Relaxed surfaces of Ti7W6O30 (P3)

Miller indices refer to the conventional cell with roughly a = 5.2 Å, c = 23.5 Å. A slab's termination, or an adsorbate's site, needn't be the most stable one. Unless it was free, the lattice is the bulk crystal's, which may come from another functional.

A (10-13) slab (60 O, 14 Ti and 12 W atoms), relaxed in RPBE with the first 53 atoms held:
86
Lattice="5.2922 0 0 2.6461 27.1724 0 0 0 25.128" pbc="T T F"
O 3.849 21.182 10.308
O 1.748 2.184 10.397
O 4.142 18.373 10.375
O 1.1 4.7 10.525
Ti 5.292 14.769 10.539
Ti 5.292 2.838 10.624
W 5.292 8.807 10.584
O 4.193 12.934 10.659
O 3.565 15.483 10.79
O 3.768 26.531 10.758
W 2.646 0.359 10.941
O 4.086 23.657 10.867
O 3.853 4.402 11.033
Ti 2.646 25.013 11.235
O 5.031 7.041 11.323
O 6.356 26.128 11.446
O 4.301 1.52 11.528
Ti 2.646 13.433 11.526
Ti 5.292 22.375 11.458
O 6.899 23.306 11.465
O 3.835 9.539 11.637
O 5.677 20.254 11.889
O 1.195 9.309 12.029
W 5.292 5.402 12.128
O 2.277 17.386 12.058
O 6.031 14.616 12.267
O 2.302 11.88 12.455
O 0.34 3.438 12.676
O 1.889 0.733 12.87
W 2.646 9.895 12.993
O 1.45 5.999 13.099
O 3.106 25.145 13.122
O 4.892 22.249 13.267
O 4.103 5.77 13.49
Ti 5.292 1.873 13.6
O 3.635 13.811 13.639
O 3.704 19.2 13.685
Ti 5.292 20.217 13.735
O 2.909 8.267 13.805
O 4.166 16.377 13.777
W 2.646 17.5 13.912
O 4.09 10.916 14.097
W 5.292 14.895 14.155
O 6.788 16.054 14.328
O 6.495 18.863 14.261
O 7.04 27.037 14.35
O 3.746 2.381 14.478
W 2.646 6.488 14.537
Ti 2.646 12.45 14.492
Ti 2.646 0.518 14.577
O 1.547 10.614 14.612
O 6.414 24.212 14.711
O 6.732 21.338 14.82
O 2.449 7.81 6.722
O 4.817 19.772 8.062
W 2.781 7.475 8.375
O 2.893 5.676 8.63
O 4.215 8.511 8.945
O 4.214 2.965 9.093
O 3.105 0.31 9.274
O 7.635 24.297 9.309
O 1.491 8.237 9.437
Ti 2.76 3.947 9.729
W 5.228 19.857 9.728
O 6.295 21.569 9.677
O 6.412 16.209 9.763
O 6.82 18.777 9.753
Ti 2.543 22.655 9.897
O 1.45 13.587 10.143
W 2.565 17.233 10.32
W 2.704 25.338 14.784
O 1.209 1.693 15.033
O 6.144 13.255 14.952
Ti 5.19 22.775 14.988
Ti 2.739 19.951 15.225
Ti 5.174 11.277 15.428
O 4.261 20.992 15.493
O 3.701 23.768 15.469
O 4.125 26.289 15.475
O 1.143 7.131 15.674
O 2.957 18.184 15.798
O 3.7 12.407 16.002
O 3.711 6.785 16.206
O 5.01 9.651 16.514
W 5.142 7.819 16.753
O 5.51 7.479 18.399

A (10-13) slab with H added as an adsorbate (1 H, 60 O, 14 Ti and 12 W atoms), relaxed in RPBE with the first 61 atoms held:
87
Lattice="5.2922 0 0 2.6461 27.1724 0 0 0 25.128" pbc="T T F"
O 5.51 7.479 5.479
W 5.142 7.819 7.125
O 5.01 9.651 7.364
O 3.711 6.785 7.672
O 3.7 12.407 7.876
O 2.957 18.184 8.08
O 1.143 7.131 8.204
Ti 5.174 11.277 8.45
O 4.261 20.992 8.385
O 3.701 23.768 8.409
O 4.125 26.289 8.403
Ti 2.739 19.951 8.653
O 1.209 1.693 8.845
O 6.144 13.255 8.926
Ti 5.19 22.775 8.89
O 6.732 21.338 9.058
W 2.704 25.338 9.094
O 6.414 24.212 9.167
Ti 2.646 0.518 9.301
W 2.646 6.488 9.341
O 1.547 10.614 9.266
O 3.746 2.381 9.4
Ti 2.646 12.45 9.386
O 7.04 27.037 9.528
O 6.788 16.054 9.55
O 6.495 18.863 9.617
W 5.292 14.895 9.723
O 4.09 10.916 9.781
W 2.646 17.5 9.966
O 2.909 8.267 10.073
O 4.166 16.377 10.101
Ti 5.292 20.217 10.143
O 3.635 13.811 10.239
O 3.704 19.2 10.193
Ti 5.292 1.873 10.278
O 4.103 5.77 10.388
O 4.892 22.249 10.61
O 1.45 5.999 10.779
O 3.106 25.145 10.756
W 2.646 9.895 10.885
O 1.889 0.733 11.008
O 0.34 3.438 11.202
O 2.302 11.88 11.423
O 6.031 14.616 11.611
W 5.292 5.402 11.75
O 1.195 9.309 11.849
O 2.277 17.386 11.82
O 5.677 20.254 11.989
O 3.835 9.539 12.241
O 4.301 1.52 12.35
Ti 2.646 13.433 12.352
Ti 5.292 22.375 12.42
O 6.899 23.306 12.413
O 6.356 26.128 12.432
O 5.031 7.041 12.555
Ti 2.646 25.013 12.643
O 3.853 4.402 12.845
W 2.646 0.359 12.937
O 4.086 23.657 13.011
O 3.565 15.483 13.088
O 3.768 26.531 13.12
W 5.257 8.73 13.213
O 4.221 13.007 13.159
Ti 5.243 2.847 13.262
Ti 5.343 14.472 13.316
O 1.039 4.655 13.398
O 1.739 2.187 13.56
W 2.543 17.083 13.568
O 3.899 21.215 13.667
O 1.528 13.429 13.777
O 3.97 18.266 13.998
Ti 2.546 22.651 13.98
Ti 2.71 4.005 14.133
O 6.665 18.685 14.116
O 6.427 16.083 14.169
O 6.351 21.545 14.203
W 5.219 19.82 14.273
O 1.468 8.143 14.394
O 7.626 24.354 14.52
O 3.247 0.356 14.71
O 4.151 2.878 14.784
O 4.192 8.462 14.891
H 3.583 1.215 15.082
O 2.877 5.631 15.266
W 2.757 7.457 15.481
O 5.008 19.925 15.969
O 2.42 7.846 17.123

A (10-13) slab with H added as an adsorbate (1 H, 60 O, 14 Ti and 12 W atoms), relaxed in RPBE with the first 63 atoms held:
87
Lattice="5.2922 0 0 2.6461 27.1724 0 0 0 25.128" pbc="T T F"
O 2.449 7.81 5.472
O 4.817 19.772 6.812
W 2.781 7.475 7.125
O 2.893 5.676 7.38
O 4.215 8.511 7.695
O 4.214 2.965 7.843
O 3.105 0.31 8.024
O 7.635 24.297 8.059
O 1.491 8.237 8.187
O 6.295 21.569 8.427
Ti 2.76 3.947 8.479
O 6.412 16.209 8.513
O 6.82 18.777 8.503
W 5.228 19.857 8.478
Ti 2.543 22.655 8.647
O 1.45 13.587 8.893
O 1.748 2.184 9.147
W 2.565 17.233 9.07
O 4.142 18.373 9.125
O 3.849 21.182 9.058
O 1.1 4.7 9.275
W 5.292 8.807 9.334
Ti 5.292 14.769 9.289
Ti 5.292 2.838 9.374
O 4.193 12.934 9.409
O 3.565 15.483 9.54
O 3.768 26.531 9.508
O 4.086 23.657 9.617
W 2.646 0.359 9.691
O 3.853 4.402 9.783
Ti 2.646 25.013 9.985
O 5.031 7.041 10.073
Ti 5.292 22.375 10.208
O 6.899 23.306 10.215
O 6.356 26.128 10.196
O 4.301 1.52 10.278
Ti 2.646 13.433 10.276
O 3.835 9.539 10.387
O 5.677 20.254 10.639
O 1.195 9.309 10.779
O 2.277 17.386 10.808
W 5.292 5.402 10.878
O 6.031 14.616 11.017
O 2.302 11.88 11.205
O 0.34 3.438 11.426
O 1.889 0.733 11.62
W 2.646 9.895 11.743
O 1.45 5.999 11.849
O 3.106 25.145 11.872
O 4.892 22.249 12.017
O 4.103 5.77 12.24
Ti 5.292 1.873 12.35
O 3.635 13.811 12.389
O 3.704 19.2 12.435
O 4.166 16.377 12.527
Ti 5.292 20.217 12.485
O 2.909 8.267 12.555
W 2.646 17.5 12.662
O 4.09 10.916 12.847
W 5.292 14.895 12.905
O 6.495 18.863 13.011
O 6.788 16.054 13.078
O 7.04 27.037 13.1
O 3.721 2.295 13.167
W 2.677 6.568 13.204
Ti 2.522 0.878 13.293
Ti 2.668 12.455 13.313
O 1.594 10.712 13.417
O 6.159 13.23 13.627
W 2.711 25.486 13.557
O 6.7 21.259 13.73
O 1.111 1.924 13.807
Ti 5.25 22.811 13.804
Ti 2.74 19.952 13.997
O 6.618 24.322 14.054
Ti 5.18 11.303 14.175
O 4.226 21.017 14.239
O 3.917 23.838 14.193
O 4.113 26.436 14.259
O 1.164 7.177 14.375
O 2.962 18.11 14.495
H 4.979 15.25 14.586
O 3.74 12.394 14.799
O 3.725 6.827 14.897
O 5.029 9.664 15.261
W 5.165 7.835 15.468
O 5.526 7.451 17.106

A (10-13) slab (60 O, 14 Ti and 12 W atoms), relaxed in RPBE with the first 61 atoms held:
86
Lattice="5.2922 0 0 2.6461 27.1724 0 0 0 25.128" pbc="T T F"
O 5.51 7.479 5.479
W 5.142 7.819 7.125
O 5.01 9.651 7.364
O 3.711 6.785 7.672
O 3.7 12.407 7.876
O 2.957 18.184 8.08
O 1.143 7.131 8.204
Ti 5.174 11.277 8.45
O 4.261 20.992 8.385
O 3.701 23.768 8.409
O 4.125 26.289 8.403
Ti 2.739 19.951 8.653
O 1.209 1.693 8.845
O 6.144 13.255 8.926
Ti 5.19 22.775 8.89
O 6.732 21.338 9.058
W 2.704 25.338 9.094
O 6.414 24.212 9.167
Ti 2.646 0.518 9.301
W 2.646 6.488 9.341
O 1.547 10.614 9.266
O 3.746 2.381 9.4
Ti 2.646 12.45 9.386
O 7.04 27.037 9.528
O 6.788 16.054 9.55
O 6.495 18.863 9.617
W 5.292 14.895 9.723
O 4.09 10.916 9.781
W 2.646 17.5 9.966
O 2.909 8.267 10.073
O 4.166 16.377 10.101
Ti 5.292 20.217 10.143
O 3.635 13.811 10.239
O 3.704 19.2 10.193
Ti 5.292 1.873 10.278
O 4.103 5.77 10.388
O 4.892 22.249 10.61
O 1.45 5.999 10.779
O 3.106 25.145 10.756
W 2.646 9.895 10.885
O 1.889 0.733 11.008
O 0.34 3.438 11.202
O 2.302 11.88 11.423
O 6.031 14.616 11.611
W 5.292 5.402 11.75
O 1.195 9.309 11.849
O 2.277 17.386 11.82
O 5.677 20.254 11.989
O 3.835 9.539 12.241
O 4.301 1.52 12.35
Ti 2.646 13.433 12.352
Ti 5.292 22.375 12.42
O 6.899 23.306 12.413
O 6.356 26.128 12.432
O 5.031 7.041 12.555
Ti 2.646 25.013 12.643
O 3.853 4.402 12.845
W 2.646 0.359 12.937
O 4.086 23.657 13.011
O 3.565 15.483 13.088
O 3.768 26.531 13.12
W 5.254 8.727 13.214
O 4.222 13.01 13.159
Ti 5.203 2.857 13.273
O 1.018 4.753 13.349
Ti 5.346 14.474 13.32
O 1.719 2.313 13.555
W 2.544 17.083 13.57
O 3.902 21.197 13.666
O 1.527 13.426 13.776
O 3.964 18.251 14.007
Ti 2.547 22.648 13.986
Ti 2.703 3.968 14.14
O 6.66 18.676 14.111
O 6.428 16.077 14.173
O 6.345 21.531 14.202
W 5.224 19.828 14.281
O 1.45 8.219 14.411
O 7.625 24.31 14.549
O 3.082 0.354 14.607
O 4.148 2.99 14.803
O 4.184 8.467 14.876
O 2.823 5.681 15.27
W 2.737 7.484 15.49
O 5.011 19.909 15.977
O 2.428 7.874 17.136

A (10-13) slab with Cl added as an adsorbate (1 Cl, 60 O, 14 Ti and 12 W atoms), relaxed in RPBE with the first 63 atoms held:
87
Lattice="5.2922 0 0 2.6461 27.1724 0 0 0 25.128" pbc="T T F"
O 2.449 7.81 5.472
O 4.817 19.772 6.812
W 2.781 7.475 7.125
O 2.893 5.676 7.38
O 4.215 8.511 7.695
O 4.214 2.965 7.843
O 3.105 0.31 8.024
O 7.635 24.297 8.059
O 1.491 8.237 8.187
O 6.295 21.569 8.427
Ti 2.76 3.947 8.479
O 6.412 16.209 8.513
O 6.82 18.777 8.503
W 5.228 19.857 8.478
Ti 2.543 22.655 8.647
O 1.45 13.587 8.893
O 1.748 2.184 9.147
W 2.565 17.233 9.07
O 4.142 18.373 9.125
O 3.849 21.182 9.058
O 1.1 4.7 9.275
W 5.292 8.807 9.334
Ti 5.292 14.769 9.289
Ti 5.292 2.838 9.374
O 4.193 12.934 9.409
O 3.565 15.483 9.54
O 3.768 26.531 9.508
O 4.086 23.657 9.617
W 2.646 0.359 9.691
O 3.853 4.402 9.783
Ti 2.646 25.013 9.985
O 5.031 7.041 10.073
Ti 5.292 22.375 10.208
O 6.899 23.306 10.215
O 6.356 26.128 10.196
O 4.301 1.52 10.278
Ti 2.646 13.433 10.276
O 3.835 9.539 10.387
O 5.677 20.254 10.639
O 1.195 9.309 10.779
O 2.277 17.386 10.808
W 5.292 5.402 10.878
O 6.031 14.616 11.017
O 2.302 11.88 11.205
O 0.34 3.438 11.426
O 1.889 0.733 11.62
W 2.646 9.895 11.743
O 1.45 5.999 11.849
O 3.106 25.145 11.872
O 4.892 22.249 12.017
O 4.103 5.77 12.24
Ti 5.292 1.873 12.35
O 3.635 13.811 12.389
O 3.704 19.2 12.435
O 4.166 16.377 12.527
Ti 5.292 20.217 12.485
O 2.909 8.267 12.555
W 2.646 17.5 12.662
O 4.09 10.916 12.847
W 5.292 14.895 12.905
O 6.495 18.863 13.011
O 6.788 16.054 13.078
O 7.04 27.037 13.1
O 3.721 2.295 13.168
W 2.678 6.569 13.205
Ti 2.522 0.877 13.293
Ti 2.674 12.435 13.298
O 1.604 10.678 13.403
O 6.172 13.173 13.569
W 2.71 25.486 13.557
O 6.701 21.26 13.726
O 1.111 1.924 13.807
Ti 5.247 22.81 13.805
Ti 2.737 19.956 13.994
O 6.618 24.324 14.054
Ti 5.188 11.306 14.169
O 4.227 21.018 14.237
O 3.915 23.837 14.194
O 4.113 26.435 14.258
O 1.173 7.165 14.383
O 2.957 18.109 14.488
O 3.732 12.35 14.8
O 3.733 6.828 14.894
Cl 4.788 15.25 15.158
O 5.046 9.657 15.261
W 5.173 7.833 15.473
O 5.526 7.451 17.113

A (10-13) slab with Cl added as an adsorbate (1 Cl, 60 O, 14 Ti and 12 W atoms), relaxed in RPBE with the first 63 atoms held:
87
Lattice="5.2922 0 0 2.6461 27.1724 0 0 0 25.128" pbc="T T F"
O 2.449 7.81 5.472
O 4.817 19.772 6.812
W 2.781 7.475 7.125
O 2.893 5.676 7.38
O 4.215 8.511 7.695
O 4.214 2.965 7.843
O 3.105 0.31 8.024
O 7.635 24.297 8.059
O 1.491 8.237 8.187
O 6.295 21.569 8.427
Ti 2.76 3.947 8.479
O 6.412 16.209 8.513
O 6.82 18.777 8.503
W 5.228 19.857 8.478
Ti 2.543 22.655 8.647
O 1.45 13.587 8.893
O 1.748 2.184 9.147
W 2.565 17.233 9.07
O 4.142 18.373 9.125
O 3.849 21.182 9.058
O 1.1 4.7 9.275
W 5.292 8.807 9.334
Ti 5.292 14.769 9.289
Ti 5.292 2.838 9.374
O 4.193 12.934 9.409
O 3.565 15.483 9.54
O 3.768 26.531 9.508
O 4.086 23.657 9.617
W 2.646 0.359 9.691
O 3.853 4.402 9.783
Ti 2.646 25.013 9.985
O 5.031 7.041 10.073
Ti 5.292 22.375 10.208
O 6.899 23.306 10.215
O 6.356 26.128 10.196
O 4.301 1.52 10.278
Ti 2.646 13.433 10.276
O 3.835 9.539 10.387
O 5.677 20.254 10.639
O 1.195 9.309 10.779
O 2.277 17.386 10.808
W 5.292 5.402 10.878
O 6.031 14.616 11.017
O 2.302 11.88 11.205
O 0.34 3.438 11.426
O 1.889 0.733 11.62
W 2.646 9.895 11.743
O 1.45 5.999 11.849
O 3.106 25.145 11.872
O 4.892 22.249 12.017
O 4.103 5.77 12.24
Ti 5.292 1.873 12.35
O 3.635 13.811 12.389
O 3.704 19.2 12.435
O 4.166 16.377 12.527
Ti 5.292 20.217 12.485
O 2.909 8.267 12.555
W 2.646 17.5 12.662
O 4.09 10.916 12.847
W 5.292 14.895 12.905
O 6.495 18.863 13.011
O 6.788 16.054 13.078
O 7.04 27.037 13.1
O 3.71 2.275 13.141
Ti 2.523 0.87 13.293
W 2.662 6.49 13.267
Ti 2.667 12.475 13.316
O 1.567 10.769 13.403
W 2.7 25.484 13.556
O 6.698 21.253 13.734
O 1.086 1.861 13.819
O 6.147 13.323 13.751
Ti 5.252 22.818 13.806
Ti 2.746 19.948 14.006
O 6.603 24.316 14.053
Ti 5.178 11.346 14.185
O 4.231 21.005 14.24
O 3.901 23.813 14.193
O 1.193 7.48 14.294
O 4.103 26.402 14.269
O 2.969 18.121 14.522
Cl 2.151 4.659 14.577
O 3.783 7.117 14.844
O 3.726 12.481 14.785
O 5.058 9.882 15.394
W 5.23 8.023 15.457
O 5.608 7.532 17.063

A (10-13) slab (60 O, 14 Ti and 12 W atoms), relaxed in RPBE with the first 63 atoms held:
86
Lattice="5.2922 0 0 2.6461 27.1724 0 0 0 25.128" pbc="T T F"
O 2.449 7.81 5.472
O 4.817 19.772 6.812
W 2.781 7.475 7.125
O 2.893 5.676 7.38
O 4.215 8.511 7.695
O 4.214 2.965 7.843
O 3.105 0.31 8.024
O 7.635 24.297 8.059
O 1.491 8.237 8.187
O 6.295 21.569 8.427
Ti 2.76 3.947 8.479
O 6.412 16.209 8.513
O 6.82 18.777 8.503
W 5.228 19.857 8.478
Ti 2.543 22.655 8.647
O 1.45 13.587 8.893
O 1.748 2.184 9.147
W 2.565 17.233 9.07
O 4.142 18.373 9.125
O 3.849 21.182 9.058
O 1.1 4.7 9.275
W 5.292 8.807 9.334
Ti 5.292 14.769 9.289
Ti 5.292 2.838 9.374
O 4.193 12.934 9.409
O 3.565 15.483 9.54
O 3.768 26.531 9.508
O 4.086 23.657 9.617
W 2.646 0.359 9.691
O 3.853 4.402 9.783
Ti 2.646 25.013 9.985
O 5.031 7.041 10.073
Ti 5.292 22.375 10.208
O 6.899 23.306 10.215
O 6.356 26.128 10.196
O 4.301 1.52 10.278
Ti 2.646 13.433 10.276
O 3.835 9.539 10.387
O 5.677 20.254 10.639
O 1.195 9.309 10.779
O 2.277 17.386 10.808
W 5.292 5.402 10.878
O 6.031 14.616 11.017
O 2.302 11.88 11.205
O 0.34 3.438 11.426
O 1.889 0.733 11.62
W 2.646 9.895 11.743
O 1.45 5.999 11.849
O 3.106 25.145 11.872
O 4.892 22.249 12.017
O 4.103 5.77 12.24
Ti 5.292 1.873 12.35
O 3.635 13.811 12.389
O 3.704 19.2 12.435
O 4.166 16.377 12.527
Ti 5.292 20.217 12.485
O 2.909 8.267 12.555
W 2.646 17.5 12.662
O 4.09 10.916 12.847
W 5.292 14.895 12.905
O 6.495 18.863 13.011
O 6.788 16.054 13.078
O 7.04 27.037 13.1
O 3.722 2.296 13.168
W 2.676 6.567 13.203
Ti 2.524 0.875 13.293
Ti 2.669 12.475 13.321
O 1.568 10.749 13.428
W 2.714 25.485 13.558
O 6.155 13.316 13.744
O 6.695 21.26 13.733
O 1.112 1.927 13.805
Ti 5.252 22.803 13.806
Ti 2.746 19.945 14.004
O 6.626 24.325 14.06
Ti 5.171 11.285 14.191
O 4.228 21.023 14.242
O 3.926 23.843 14.192
O 4.115 26.441 14.259
O 1.161 7.197 14.371
O 2.968 18.14 14.534
O 3.74 12.436 14.798
O 3.725 6.827 14.904
O 5.011 9.672 15.28
W 5.162 7.835 15.472
O 5.53 7.445 17.107
